Relaxed structures from a DFT study of a free-standing (-111) film of 5 cation layers cut from monoclinic (P21/c) ZrO2; at +3% biaxial strain, bare

They can include metastable forms, forms that only their symmetry keeps from distorting, and reference structures, such as a clean host or a free molecule. Many lattices were held, and may come from another functional. Learned potentials proposed many of the starting structures, and made any amorphous part.

A bulk crystal (ZrO2), relaxed in r2SCAN+rVV10 with the lattice of the film's plane held:
{"group": "P-1", "cell": {"a": 5.197, "b": 5.264, "c": 5.388, "alpha": 87.96, "beta": 82.25, "gamma": 87.63}, "sites": [["O", "2i", 0.0634, 0.1787, 0.144], ["O", "2i", 0.0644, 0.3204, 0.641], ["O", "2i", 0.4506, 0.7574, 0.529], ["O", "2i", 0.4584, 0.7435, 0.0309], ["Zr", "2i", 0.2727, 0.455, 0.2851], ["Zr", "2i", 0.2742, 0.0371, 0.7906]]}

A film (40 O and 20 Zr atoms), relaxed in r2SCAN+rVV10:
60
Lattice="6.9625 0 0 3.353 6.7626 0 0 0 28.8" pbc="T T F"
O 8.952 4.264 6.997
O 5.859 3.345 7.494
O 0.381 0.007 7.57
Zr 3.747 4.306 7.9
O 3.613 2.206 7.983
Zr 5.695 1.359 8.127
O 7.568 6.502 8.079
Zr 2.239 0.645 8.401
Zr 7.498 4.398 8.383
O 7.753 2.155 8.945
O 5.417 5.388 9.043
O 2.513 4.569 9.439
O 5.474 1.591 10.077
O 2.548 0.861 10.477
O 7.231 4.19 10.628
Zr 7.475 1.851 10.994
Zr 5.673 5.521 11.184
O 3.666 6.544 11.212
O 4.297 3.961 11.429
Zr 9.263 4.953 11.417
Zr 4.095 1.912 11.636
O 7.737 6.369 11.998
O 2.07 2.858 12.101
O 6.069 2.132 12.483
O 5.504 5.892 13.2
O 2.556 5.116 13.615
O 3.85 1.666 13.722
Zr 7.466 6.087 14.093
Zr 2.312 3.069 14.317
O 7.293 4.026 14.309
O 0.943 1.475 14.491
Zr 5.923 2.431 14.483
Zr 4.126 6.177 14.707
O 4.387 3.834 15.078
O 5.681 0.384 15.185
O 6.087 6.372 15.6
O 2.168 3.366 16.317
O 6.167 2.64 16.699
O 3.854 5.894 16.802
Zr 4.142 3.585 17.164
Zr 5.936 0.546 17.383
O 3.94 1.537 17.372
O 7.924 5.716 17.587
Zr 5.916 6.739 17.616
Zr 7.724 3.646 17.807
O 1.006 1.309 18.172
O 5.689 4.636 18.323
O 2.763 3.909 18.724
O 5.724 0.927 19.362
O 2.82 0.108 19.756
O 7.447 3.343 19.856
Zr 0.738 1.098 20.418
Zr 5.998 4.85 20.399
Zr 2.543 4.138 20.674
O 4.023 5.757 20.723
O 4.624 3.29 20.816
Zr 4.488 1.187 20.9
O 7.856 5.492 21.231
O 2.378 2.152 21.306
O 6.247 1.232 21.803
